Relaxed structures from a DFT study of interstitial H near the interface of amorphous HfO2 on amorphous InGaZnO4

They can include metastable forms and reference structures, such as a clean host or a free molecule. Learned potentials proposed many of the starting structures, and made any amorphous part.

A periodic cell (Ga20HHf40In20O160Zn20, charge -1), relaxed in r2SCAN:
261
Lattice="11 0 0 0 11 0 0 0 26.3517" pbc="T T T"
O 7.841 1.061 0.057
O 6.036 8.419 0.113
In 1.713 9.341 0.233
O 4.366 5.732 0.447
O 5.165 0.109 0.46
Ga 0.869 4.372 0.732
O 3.424 8.291 0.681
In 9.488 2.212 0.883
O 10.376 5.633 0.917
Zn 5.236 2.046 0.995
O 0.207 8.002 1.125
O 7.61 9.806 1.545
Zn 6.981 7.54 1.602
O 7.178 5.464 1.696
In 4.832 9.598 1.822
In 1.879 1.082 1.917
In 9.693 9.623 1.858
O 0.748 10.333 1.85
O 0.779 2.896 2.011
O 1.842 5.412 1.99
Zn 7.264 0.63 2.07
O 3.667 2.183 2.197
In 3.634 6.634 2.22
O 6.642 2.466 2.329
Ga 8.985 5.552 2.267
O 8.796 7.503 2.297
Ga 0.645 6.809 2.476
O 9.263 0.889 2.626
O 9.227 3.7 2.659
O 5.355 7.787 2.785
O 3.203 10.481 2.836
Zn 2.951 3.806 2.89
Zn 6.181 4.24 2.897
O 1.976 7.865 3.147
O 5.839 10.905 3.392
O 4.504 4.923 3.464
Ga 1.616 9.657 3.585
Zn 4.221 0.974 3.727
O 10.459 5.974 3.655
In 0.111 3.894 3.816
Zn 8.152 2.481 3.851
O 10.339 9.352 3.923
O 1.243 0.666 4.095
O 7.66 6.039 4.466
In 9.13 7.661 4.511
In 10.211 0.436 4.601
O 2.014 4.027 4.58
In 5.789 7.232 4.751
Ga 6.845 10.426 4.825
O 6.759 3.304 5.009
O 3.674 6.864 4.96
O 7.295 8.698 4.976
O 8.179 0.719 5.201
O 10.207 2.662 5.194
O 3.752 1.78 5.406
O 2.096 9.494 5.443
In 3.647 4.848 5.562
Ga 7.282 4.859 5.829
In 2.033 0.677 6.106
Zn 5.447 2.197 6.087
Ga 3.018 8.065 6.14
O 5.996 0.14 6.311
O 5.658 5.642 6.295
O 9.942 7.586 6.443
O 10.998 10.805 6.499
O 4.782 8.523 6.704
Zn 0.408 8.863 6.767
Ga 10.616 3.123 6.955
Ga 7.771 0.994 7.078
O 0.173 4.848 7.21
O 8.416 4.905 7.255
O 1.846 7.507 7.42
Ga 9.828 6.114 7.508
Ga 4.928 10.188 7.482
O 0.996 1.987 7.635
O 3.293 4.543 7.59
O 9.203 2.158 7.72
O 6.493 2.261 7.726
Zn 5.601 7.008 7.704
O 3.205 10.818 7.725
O 8.531 10.605 8.027
Zn 1.746 5.676 8.114
In 10.427 0.464 8.467
O 7.265 7.274 8.619
O 0.669 9.651 8.838
In 7.809 3.543 8.893
O 5.858 10.437 9.013
Zn 2.089 2.389 9.127
Ga 4.256 4.581 9.246
O 4.551 6.516 9.236
O 10.462 6.734 9.193
In 7.644 9.188 9.208
Ga 2.443 10.105 9.271
Zn 5.602 1.452 9.467
O 3.965 2.72 9.562
O 9.611 4.087 9.743
O 6.134 4.525 9.884
Ga 0.006 8.357 9.995
O 3.68 8.972 10.005
O 2.472 5.447 10.114
O 2.116 0.561 10.31
O 7.304 2.029 10.343
O 10.092 0.983 10.491
In 6.399 6.588 10.503
Ga 3.224 7.184 10.523
O 9.361 8.983 10.507
Ga 9.78 5.686 10.594
O 1.356 2.936 10.889
O 6.557 8.769 11.038
O 1.459 7.905 11.053
Ga 4.993 9.836 11.102
O 5.028 0.661 11.199
O 8.287 6.307 11.436
In 8.241 0.582 11.505
In 10.322 2.975 11.535
Zn 0.697 0.36 11.628
In 3.415 1.863 11.584
Ga 1.818 4.559 11.717
O 0.02 5.183 11.862
O 4.62 6.73 11.87
Zn 6.969 3.196 11.971
H 8.678 3.444 12.099
O 3.569 3.926 12.128
In 8.666 8.26 12.438
O 0.309 9.826 12.635
O 4.332 9.44 12.801
Ga 4.56 5.211 12.892
Ga 1.071 8.198 12.961
O 8.387 10.235 12.995
O 10.748 1.513 13.088
O 7.194 1.59 13.057
O 6.233 4.459 13.239
O 2.603 0.997 13.292
O 2.038 6.572 13.397
O 10.412 7.363 13.354
Zn 5.536 8.181 13.496
O 1.247 3.887 13.572
O 7.219 7.455 13.674
Zn 7.827 5.675 13.754
Zn 10.138 10.676 13.927
O 9.371 4.584 14.13
Hf 0.138 5.593 14.132
Zn 3.244 10.283 14.113
Hf 1.296 2.078 14.405
O 4.245 5.455 14.716
O 1.848 8.756 14.717
Hf 7.221 0.975 14.894
O 5.502 2.252 15.276
Hf 2.953 7.052 15.259
O 4.704 8.111 15.316
O 0.546 0.256 15.486
Hf 5.645 4.232 15.481
O 8.842 10.886 15.476
O 8.311 2.399 15.828
O 7.283 5.25 15.812
O 5.878 10.761 15.815
O 2.737 2.49 15.877
O 0.01 2.775 15.913
O 1.627 5.587 15.855
O 10.2 6.037 15.979
O 3.202 10.657 16.025
Hf 9.165 4.279 16.218
Hf 9.927 1.14 16.589
Hf 4.346 1.198 16.608
Hf 1.29 9.723 16.681
Hf 5.766 8.958 16.808
O 7.481 8.042 16.929
O 2.377 7.825 17.136
O 10.783 8.268 17.16
O 5.298 4.32 17.401
Hf 1.692 3.33 17.47
Hf 0.581 6.412 17.459
O 10.843 4.315 17.672
O 10.419 10.606 17.856
O 8.277 4.601 18.035
O 5.043 7.376 17.958
O 5.774 1.459 18.063
Hf 9.009 8.758 18.137
Hf 6.737 6.066 18.154
O 9.279 1.974 18.336
O 3.398 2.27 18.297
O 2.201 10.27 18.347
O 5.024 9.914 18.536
O 2.079 5.116 18.576
O 7.903 10.392 18.589
O 0.96 1.969 18.678
Hf 3.49 8.484 19.023
Hf 5.158 3.209 19.171
O 8.097 7.175 19.195
Hf 9.786 3.779 19.327
O 10.566 6.109 19.338
Hf 6.255 0.246 19.75
Hf 9.619 0.428 19.657
Hf 2.484 0.831 19.708
O 5.833 5.272 19.741
O 1.624 7.76 19.698
O 9.939 8.899 19.994
O 6.79 2.492 20.171
O 4.498 1.267 20.395
Hf 1.359 5.743 20.382
O 0.465 0.164 20.632
O 8.626 4.787 20.602
O 2.932 9.914 20.627
O 4.224 7.595 20.676
O 9.636 2.206 20.797
O 4.109 3.835 20.804
O 0.394 4.024 20.755
O 8.055 0.176 20.939
Hf 9.235 6.717 20.916
Hf 0.757 9.111 21.049
O 2.219 1.995 21.405
O 5.936 9.92 21.456
Hf 4.654 5.719 21.597
Hf 7.484 3.536 21.73
O 0.137 7.027 21.768
Hf 0.331 2.242 21.892
O 7.856 7.838 21.859
O 2.522 5.931 22
Hf 4.078 2.332 22.325
O 6.493 5.206 22.311
Hf 4.141 9.22 22.262
Hf 7.857 9.786 22.401
O 2.044 8.687 22.622
O 10.031 9.556 22.582
O 3.981 0.221 22.846
O 6.113 2.414 22.879
O 8.95 5.703 22.907
O 5.061 7.396 23.105
O 4.128 4.295 23.223
O 8.653 2.937 23.277
O 0.58 0.822 23.47
O 0.359 3.406 23.539
Hf 1.503 6.959 23.459
Hf 7.231 6.736 23.571
O 8.483 0.133 24.017
O 7.239 8.768 24.132
O 3.226 2.125 24.298
Hf 9.664 4.44 24.361
Hf 10.364 10.43 24.379
O 3.924 9.273 24.525
O 6.09 0.307 24.556
Hf 7.261 2.01 24.586
O 0.073 6.033 24.633
O 2.931 6.347 24.715
Hf 4.092 0.251 24.868
O 5.87 5.845 24.894
O 0.579 8.646 24.896
Hf 1.171 2.078 25.019
Hf 3.991 4.364 25.186
O 8.453 6.353 25.309
Hf 4.558 7.428 25.327
O 5.555 3.065 25.713
O 8.232 3.6 25.653
Hf 7.242 10.041 25.795
O 10.752 0.835 25.929
O 10.734 3.377 25.947
Hf 10.129 7.291 25.894
O 9.274 9.274 25.922
O 2.249 3.703 26.019
O 2.353 0.409 26.118
Zn 6.877 4.881 26.244

A periodic cell (Ga20HHf40In20O160Zn20, charge -1), relaxed in r2SCAN:
261
Lattice="11 0 0 0 11 0 0 0 26.3517" pbc="T T T"
O 7.835 1.025 0.073
O 6.027 8.382 0.116
In 1.717 9.301 0.222
O 4.382 5.695 0.434
O 5.165 0.077 0.462
Ga 0.872 4.34 0.718
O 3.422 8.249 0.674
In 9.487 2.175 0.869
O 10.371 5.591 0.897
Zn 5.225 2.013 0.995
O 0.206 7.956 1.121
O 7.608 9.761 1.547
Zn 6.979 7.513 1.602
O 7.174 5.433 1.706
In 4.827 9.557 1.811
In 9.691 9.574 1.847
O 0.743 10.291 1.843
In 1.874 1.042 1.889
O 0.78 2.862 2.001
O 1.842 5.375 1.984
Zn 7.254 0.59 2.061
O 3.653 2.147 2.193
Ga 8.99 5.515 2.245
In 3.639 6.592 2.201
O 8.79 7.459 2.304
O 6.616 2.423 2.354
Ga 0.651 6.773 2.475
O 9.251 0.862 2.632
O 9.221 3.664 2.648
O 5.354 7.747 2.789
O 3.197 10.444 2.829
Zn 2.926 3.764 2.89
Zn 6.176 4.208 2.894
O 1.98 7.828 3.144
O 5.835 10.862 3.389
O 4.492 4.87 3.458
O 10.459 5.936 3.647
Ga 1.609 9.62 3.571
Zn 4.221 0.937 3.71
Zn 8.133 2.451 3.837
In 0.097 3.851 3.792
O 10.33 9.312 3.918
O 1.227 0.633 4.086
O 7.673 6.005 4.527
In 9.128 7.622 4.509
In 10.195 0.396 4.584
O 1.987 4.004 4.589
In 5.793 7.201 4.756
Ga 6.84 10.396 4.827
O 3.676 6.819 4.947
O 6.771 3.284 5.025
O 7.298 8.67 4.98
O 8.172 0.695 5.216
O 10.197 2.644 5.199
O 3.741 1.749 5.386
O 2.062 9.447 5.434
In 3.654 4.803 5.539
Ga 7.274 4.823 5.882
In 2.021 0.645 6.085
Zn 5.434 2.173 6.065
Ga 2.999 8.019 6.113
O 5.973 0.114 6.302
O 5.647 5.612 6.309
O 9.936 7.544 6.453
O 10.969 10.771 6.49
O 4.763 8.492 6.678
Zn 0.401 8.827 6.766
Ga 10.633 3.075 6.941
Ga 7.743 0.985 7.08
O 0.087 4.79 7.403
O 8.358 4.906 7.373
O 1.832 7.449 7.398
Ga 4.887 10.158 7.453
O 1.003 1.948 7.608
O 3.284 4.477 7.556
Ga 9.775 6.122 7.56
O 6.474 2.256 7.702
Zn 5.577 6.993 7.699
O 3.152 10.747 7.696
O 9.194 2.182 7.762
O 8.482 10.599 8.044
Zn 1.757 5.62 8.074
In 10.408 0.418 8.443
O 7.21 7.301 8.657
O 0.612 9.57 8.829
In 7.803 3.482 8.925
O 5.785 10.43 8.998
Zn 2.027 2.316 9.166
Ga 4.226 4.541 9.223
O 4.499 6.465 9.194
O 10.281 6.719 9.285
In 7.573 9.216 9.262
Ga 2.395 10.032 9.252
Zn 5.514 1.387 9.435
O 3.941 2.684 9.554
O 6.104 4.503 9.934
O 3.657 8.939 9.998
O 2.412 5.398 10.064
Ga 10.91 8.364 10.063
O 2.152 0.501 10.281
O 7.182 1.971 10.303
O 10.097 0.939 10.415
O 9.096 3.978 10.523
In 6.319 6.613 10.516
Ga 3.149 7.159 10.478
O 9.291 9.065 10.611
Ga 9.669 5.706 10.721
O 1.297 2.788 10.929
O 1.408 7.912 11.047
O 6.498 8.782 11.076
Ga 4.923 9.822 11.161
O 5.061 0.651 11.274
In 8.331 0.643 11.396
O 8.21 6.469 11.518
Zn 0.656 0.596 11.557
In 3.405 1.829 11.573
Ga 1.709 4.44 11.601
Zn 6.775 3.291 11.729
O 4.514 6.763 11.797
O 0.04 5.29 11.86
O 3.469 3.911 12.134
In 9.983 3.222 12.381
In 8.625 8.479 12.583
O 0.326 9.94 12.56
Ga 4.403 5.275 12.834
O 4.279 9.396 12.84
O 8.062 2.201 12.866
O 6.143 4.597 12.993
Ga 1.095 8.32 12.961
O 8.082 10.508 13.069
O 10.89 1.553 13.197
O 2.752 0.966 13.342
Zn 7.762 5.724 13.411
O 10.41 7.514 13.384
O 1.154 3.932 13.537
O 2.011 6.709 13.451
Zn 5.569 8.24 13.556
O 9.371 4.671 13.843
O 7.252 7.527 13.785
Hf 0.187 5.714 14.125
Zn 10.504 10.736 14.052
Zn 3.367 10.319 14.267
Hf 1.555 2.156 14.432
O 4.242 5.553 14.648
Hf 7.62 1.032 14.679
H 7.442 3.914 14.803
O 1.879 8.878 14.781
O 5.792 2.257 14.954
Hf 5.691 4.282 15.342
Hf 2.968 7.133 15.289
O 4.69 8.218 15.327
O 9.208 10.986 15.422
O 0.858 0.277 15.582
O 8.67 2.391 15.833
O 2.997 2.649 15.804
O 1.584 5.645 15.788
O 6.393 10.89 15.777
O 0.384 2.752 15.941
O 10.087 5.959 15.889
Hf 8.737 4.454 16.097
O 6.976 5.64 16.12
O 3.817 10.721 16.125
Hf 4.688 1.464 16.511
Hf 10.214 1.27 16.695
Hf 5.66 9.263 16.767
Hf 1.167 9.623 16.776
O 7.37 8.268 17.004
O 10.693 8.185 17.121
O 5.18 3.821 17.161
O 2.306 7.804 17.15
Hf 1.795 3.318 17.44
Hf 0.495 6.31 17.412
O 10.861 4.268 17.642
O 4.965 7.455 17.895
O 10.447 10.55 17.866
O 8.225 4.592 18.009
O 5.881 1.417 18.108
Hf 6.676 6.299 18.099
Hf 8.973 8.819 18.136
O 3.43 2.236 18.315
O 2.244 10.206 18.304
O 9.302 1.932 18.384
O 0.988 1.835 18.477
O 2.069 5.15 18.525
O 5.076 9.899 18.666
O 7.943 10.451 18.695
Hf 3.489 8.476 19.021
Hf 5.197 3.194 19.155
Hf 9.75 3.784 19.248
O 8.102 7.222 19.176
O 10.551 6.106 19.31
O 5.705 5.261 19.534
Hf 2.522 0.805 19.641
Hf 9.591 0.418 19.713
O 1.625 7.767 19.733
Hf 6.272 0.232 19.825
O 9.941 8.898 20.009
O 6.822 2.518 20.205
Hf 1.347 5.739 20.346
O 4.535 1.265 20.408
O 0.47 0.172 20.613
O 8.611 4.8 20.551
O 2.933 9.919 20.629
O 0.417 3.987 20.667
O 4.232 7.584 20.678
O 9.621 2.232 20.825
O 4.112 3.817 20.783
Hf 9.236 6.703 20.887
O 8.062 0.196 21.044
Hf 0.753 9.117 21.056
O 2.236 1.974 21.344
Hf 4.634 5.686 21.542
O 5.955 9.883 21.511
Hf 7.561 3.522 21.749
O 0.119 6.98 21.764
Hf 0.353 2.243 21.86
O 7.875 7.802 21.871
O 2.513 5.898 21.971
O 6.479 5.199 22.212
Hf 4.092 2.316 22.298
Hf 4.138 9.195 22.258
Hf 7.865 9.75 22.438
O 2.042 8.653 22.62
O 10.05 9.53 22.592
O 3.981 0.203 22.842
O 6.131 2.421 22.89
O 8.907 5.589 22.89
O 5.058 7.367 23.108
O 4.125 4.276 23.198
O 8.674 2.87 23.329
Hf 1.503 6.917 23.434
O 0.58 0.805 23.456
O 0.376 3.394 23.517
Hf 7.213 6.684 23.544
O 8.486 0.07 24.059
O 7.239 8.709 24.15
O 3.231 2.111 24.288
Hf 9.657 4.405 24.377
Hf 10.382 10.406 24.384
O 3.925 9.248 24.524
O 6.094 0.271 24.553
Hf 7.25 1.984 24.598
O 0.066 6.007 24.612
O 2.93 6.314 24.705
Hf 4.096 0.228 24.856
O 5.866 5.786 24.868
O 0.579 8.618 24.895
Hf 1.176 2.058 24.994
Hf 3.992 4.327 25.159
O 8.458 6.314 25.287
Hf 4.561 7.394 25.304
O 5.55 3.026 25.715
O 8.226 3.571 25.687
Hf 7.247 10.002 25.793
O 10.765 0.81 25.931
O 10.74 3.34 25.935
Hf 10.129 7.259 25.879
O 9.281 9.237 25.935
O 2.251 3.678 26.009
O 2.356 0.376 26.108
Zn 6.86 4.853 26.249

A periodic cell (Ga20HHf40In20O160Zn20, charge -1), relaxed in r2SCAN:
261
Lattice="11 0 0 0 11 0 0 0 26.3517" pbc="T T T"
O 7.881 1.026 0.063
O 6.044 8.365 0.133
In 1.722 9.281 0.239
O 4.363 5.678 0.441
O 5.189 0.055 0.467
Ga 0.855 4.312 0.71
O 3.434 8.233 0.681
In 9.546 2.11 0.9
O 10.36 5.563 0.861
Zn 5.242 1.995 1.006
O 0.195 7.926 1.14
O 7.625 9.761 1.543
Zn 6.942 7.44 1.621
O 7.156 5.38 1.711
In 4.858 9.534 1.829
In 1.888 1.02 1.893
In 9.686 9.51 1.877
O 0.746 10.259 1.863
O 0.739 2.806 1.965
O 1.818 5.335 2.002
Zn 7.274 0.577 2.088
O 3.655 2.141 2.196
Ga 8.985 5.485 2.205
In 3.64 6.556 2.22
O 8.753 7.416 2.321
O 6.62 2.392 2.367
Ga 0.652 6.756 2.504
O 9.22 3.641 2.612
O 9.261 0.84 2.669
O 5.337 7.716 2.831
O 3.222 10.451 2.806
Zn 2.948 3.75 2.918
Zn 6.199 4.166 2.987
O 1.997 7.805 3.145
O 5.846 10.837 3.406
O 4.493 4.846 3.491
O 10.44 5.908 3.641
Ga 1.663 9.612 3.555
Zn 4.253 0.949 3.72
In 0.086 3.82 3.758
Zn 8.178 2.433 3.868
O 10.285 9.251 3.941
O 1.23 0.617 4.081
In 9.077 7.564 4.545
In 10.208 0.333 4.599
O 1.958 3.944 4.594
O 7.609 5.96 4.596
In 5.743 7.13 4.82
Ga 6.808 10.343 4.868
O 6.776 3.247 5.015
O 3.629 6.731 4.993
O 7.249 8.613 5.009
O 8.178 0.612 5.24
O 10.134 2.646 5.164
O 3.768 1.77 5.405
O 2.157 9.47 5.379
In 3.602 4.714 5.612
Ga 7.243 4.757 5.954
In 2.056 0.589 6.076
Zn 5.472 2.093 6.138
Ga 2.959 7.995 6.096
O 5.915 0.035 6.33
O 5.581 5.491 6.384
O 9.869 7.51 6.51
O 10.986 10.73 6.503
O 4.722 8.374 6.737
Zn 0.316 8.809 6.835
Ga 10.667 3.094 6.883
Ga 7.862 0.943 7.082
O 8.381 4.851 7.397
O 1.761 7.488 7.363
O 1.051 1.951 7.473
O 0.096 4.791 7.456
Ga 4.828 10.065 7.469
Ga 9.758 6.092 7.632
O 6.639 2.211 7.67
O 3.155 4.447 7.656
O 3.1 10.655 7.742
O 9.309 2.146 7.763
Zn 5.429 6.846 7.805
O 8.539 10.593 8.117
Zn 1.756 5.726 8.155
In 10.508 0.453 8.488
Zn 2.32 2.845 8.576
O 7.088 7.277 8.694
O 0.536 9.538 8.845
In 7.983 3.39 8.988
O 5.761 10.32 9.004
O 4.178 2.488 9.095
In 7.543 9.175 9.236
Ga 2.325 9.972 9.322
Zn 5.664 1.255 9.369
O 4.468 6.214 9.37
O 10.165 6.733 9.403
Ga 4.573 4.301 9.454
O 6.427 4.518 9.894
O 3.656 8.832 9.94
O 2.029 5.756 10.13
Ga 10.798 8.412 10.132
O 7.212 1.935 10.343
O 10.119 0.99 10.44
O 1.665 2.975 10.442
O 2.095 0.336 10.457
O 9.221 3.942 10.593
In 6.273 6.594 10.582
Ga 3.075 7.189 10.643
O 9.174 9.132 10.66
Ga 9.567 5.705 10.847
O 1.321 8.167 11.133
O 6.427 8.764 11.132
Ga 4.849 9.829 11.119
O 5.046 0.638 11.237
In 3.355 1.848 11.254
O 4.398 3.768 11.338
In 8.377 0.624 11.412
Ga 1.491 4.515 11.361
O 8.104 6.454 11.638
Zn 0.623 0.722 11.658
Zn 6.416 3.221 11.743
O 4.411 6.685 11.952
O 10.914 5.218 12.09
In 8.347 8.455 12.553
In 9.614 3.357 12.671
O 4.018 9.436 12.744
O 0.168 10.149 12.674
Ga 4.188 5.016 12.792
O 7.881 2.156 12.928
O 0.198 2.109 13.017
O 2.431 4.221 12.976
Ga 0.975 8.528 12.988
O 8.111 10.541 13.148
O 2.818 1.308 13.276
O 5.974 4.44 13.303
O 10.218 7.738 13.418
O 1.78 6.861 13.464
Zn 5.224 8.163 13.455
Zn 7.351 5.828 13.79
O 6.973 7.673 13.849
O 9.06 4.889 13.983
Zn 3.177 10.517 14.107
Hf 1.78 2.699 14.225
Hf 0.022 5.967 14.167
Zn 10.099 10.406 14.183
H 0.263 4.059 14.376
O 4.135 5.664 14.627
Hf 7.484 1.038 14.718
O 1.855 8.966 14.747
O 5.899 2.325 15.209
Hf 2.892 7.206 15.217
O 4.601 8.308 15.348
Hf 5.294 4.237 15.469
O 0.433 10.989 15.484
O 8.819 2.489 15.569
O 8.88 10.956 15.632
O 3.39 3.064 15.739
O 1.51 5.733 15.736
O 6.07 10.859 15.728
O 7.029 5.292 15.848
O 0.859 2.376 16.005
O 10.036 6.152 15.969
O 3.268 10.956 16.003
Hf 8.932 4.463 16.15
Hf 4.62 1.291 16.522
Hf 10.202 1.232 16.58
Hf 5.821 9.051 16.745
Hf 1.283 9.711 16.728
O 7.52 8.118 16.875
O 2.37 7.819 17.14
O 10.795 8.268 17.169
O 10.802 4.196 17.409
Hf 0.554 6.386 17.422
Hf 1.87 3.316 17.494
O 5.273 4.302 17.458
O 5.07 7.41 17.902
O 10.501 10.642 17.908
O 8.232 4.581 17.997
O 5.9 1.465 18.086
Hf 6.643 6.06 18.114
Hf 9.009 8.756 18.128
O 3.474 2.172 18.21
O 9.326 1.965 18.289
O 2.283 10.267 18.35
O 2.038 5.138 18.499
O 5.097 9.919 18.511
O 7.948 10.387 18.639
O 1.045 2.083 18.799
Hf 3.521 8.496 19.002
O 8.084 7.153 19.132
Hf 5.22 3.188 19.202
Hf 9.86 3.777 19.226
O 10.57 6.003 19.246
Hf 9.621 0.458 19.637
Hf 2.547 0.818 19.694
O 5.811 5.281 19.74
O 1.638 7.752 19.685
Hf 6.305 0.223 19.776
O 9.95 8.762 19.995
O 6.838 2.499 20.216
O 4.543 1.26 20.383
Hf 1.373 5.745 20.368
O 8.652 4.759 20.498
O 0.459 0.131 20.616
O 4.241 7.578 20.65
O 2.979 9.902 20.627
O 0.432 4.024 20.734
O 9.663 2.237 20.752
O 4.096 3.805 20.782
Hf 9.229 6.687 20.834
O 8.095 0.161 20.981
Hf 0.746 9.089 21.04
O 2.261 1.935 21.433
O 5.97 9.875 21.451
Hf 4.671 5.695 21.578
Hf 7.606 3.537 21.748
O 0.139 6.948 21.724
Hf 0.364 2.232 21.86
O 7.895 7.775 21.866
O 2.543 5.901 21.977
Hf 4.123 2.308 22.329
O 6.498 5.161 22.286
Hf 4.16 9.187 22.251
Hf 7.885 9.732 22.405
O 2.046 8.646 22.598
O 10.063 9.493 22.577
O 4.032 0.191 22.846
O 6.173 2.411 22.889
O 8.915 5.536 22.852
O 5.07 7.345 23.086
O 4.14 4.256 23.211
O 8.752 2.814 23.272
Hf 1.519 6.912 23.435
O 0.578 0.786 23.451
O 0.417 3.373 23.521
Hf 7.238 6.668 23.558
O 8.505 0.06 24.027
O 7.228 8.719 24.127
O 3.259 2.088 24.309
Hf 9.677 4.385 24.349
Hf 10.393 10.379 24.375
O 3.948 9.229 24.513
O 6.117 0.273 24.569
Hf 7.316 1.956 24.565
O 0.082 5.989 24.588
O 2.939 6.31 24.702
Hf 4.122 0.206 24.872
O 5.881 5.806 24.897
O 0.605 8.596 24.896
Hf 1.187 2.028 24.991
Hf 3.983 4.312 25.175
O 8.487 6.336 25.245
Hf 4.571 7.384 25.319
O 8.199 3.595 25.586
O 5.546 3.041 25.744
Hf 7.263 9.99 25.798
O 10.797 0.759 25.929
O 10.723 3.295 25.921
Hf 10.149 7.242 25.864
O 9.292 9.215 25.918
O 2.237 3.666 26.003
O 2.377 0.347 26.115
Zn 6.795 4.763 26.273
